Relaxed point defects in FeCo3Ti2Ga2 (Pn-3m)

Each is one defect in a periodic cell, named by the atoms that it adds and removes. Nearby atoms may have rearranged, and its site needn't be the most stable one. Unless it was free, the lattice is the bulk crystal's, which may come from another functional.

One Fe vacancy (Co24Fe7Ga16Ti16, net moment 1.9 μB), relaxed in r2SCAN:
63
Lattice="-5.8635 5.7082 -5.8635 -5.8635 5.7082 5.8635 5.8635 5.7082 5.8635" pbc="T T T"
Fe -2.961 8.53 -2.961
Co -5.864 5.708 -2.906
Co -2.948 5.703 -2.948
Ti -4.394 4.277 -1.466
Ga -1.468 4.283 -1.468
Ti -7.333 7.14 -1.466
Ga -4.4 7.133 -1.463
Ti -1.472 7.134 -1.472
Ga -1.454 9.995 -1.454
Ti -1.408 1.382 -1.408
Co -2.92 2.845 0.003
Co 0 2.893 0
Fe -5.864 5.708 0
Co -2.933 5.708 0
Fe 0 5.708 0
Co 0 8.524 0
Co -5.864 8.562 0
Co -2.92 8.572 -0.003
Ti 1.408 1.382 1.408
Ti -1.408 10.035 1.408
Ga -1.454 1.422 1.454
Ga -4.4 4.284 1.463
Ti -1.472 4.283 1.472
Ga 1.468 4.283 1.468
Ga -7.327 7.133 1.463
Ti -4.394 7.14 1.466
Ga -1.468 7.134 1.468
Ti 1.472 7.134 1.472
Ti -7.329 9.985 1.47
Ga -4.401 9.992 1.464
Ga 1.454 9.995 1.454
Co -0.003 2.845 2.92
Co -5.864 5.708 2.906
Co -2.948 5.713 2.948
Co 0 5.708 2.933
Co 2.948 5.703 2.948
Co -5.861 8.553 2.943
Fe -2.902 8.595 2.902
Co 0.003 8.572 2.92
Co -5.864 11.416 2.931
Co -2.916 11.421 2.916
Co -5.866 14.28 2.943
Fe -2.961 2.886 2.961
Fe 2.961 8.53 2.961
Ga -1.463 4.284 4.4
Ti 1.466 4.277 4.394
Ga -4.409 7.13 4.409
Ti -1.466 7.14 4.394
Ga 1.463 7.133 4.4
Ti -4.392 9.991 4.392
Ga -1.464 9.992 4.401
Ga -4.395 12.842 4.395
Ti -4.455 15.743 4.455
Co -2.906 5.708 5.864
Fe 0 5.708 5.864
Co 2.906 5.708 5.864
Co -2.943 8.553 5.861
Co 0 8.562 5.864
Co -2.931 11.416 5.864
Co -2.943 14.28 5.866
Ga -1.463 7.133 7.327
Ti 1.466 7.14 7.333
Ti -1.47 9.985 7.329
